Relaxed crystal structures

Pb2ZnMnO6 (R3), relaxed in HSE06:
{"group": "R3", "cell": {"a": 5.487, "c": 14.443}, "sites": [["Zn", "3a", 0, 0, 0], ["Mn", "3a", 0, 0, 0.2793], ["Pb", "3a", 0, 0, 0.4954], ["Pb", "3a", 0, 0, 0.7827], ["O", "9b", -0.0056, 0.6955, 0.3892], ["O", "9b", 0.0398, 0.3689, 0.5556]]}

ZnMnGe2O6 (R3), relaxed in HSE06:
{"group": "R3", "cell": {"a": 4.991, "c": 14.147}, "sites": [["Zn", "3a", 0, 0, 0], ["Mn", "3a", 0, 0, 0.2662], ["Ge", "3a", 0, 0, 0.4739], ["Ge", "3a", 0, 0, 0.7885], ["O", "9b", 0.0278, 0.7077, 0.3892], ["O", "9b", 0.0518, 0.3472, 0.5383]]}

ZnSiO3 (R-3), relaxed in HSE06:
{"group": "R-3", "cell": {"a": 4.743, "c": 13.81}, "sites": [["Zn", "6c", 0, 0, 0.3683], ["Si", "6c", 0, 0, 0.1606], ["O", "18f", 0.3242, 0.0397, 0.2382]]}
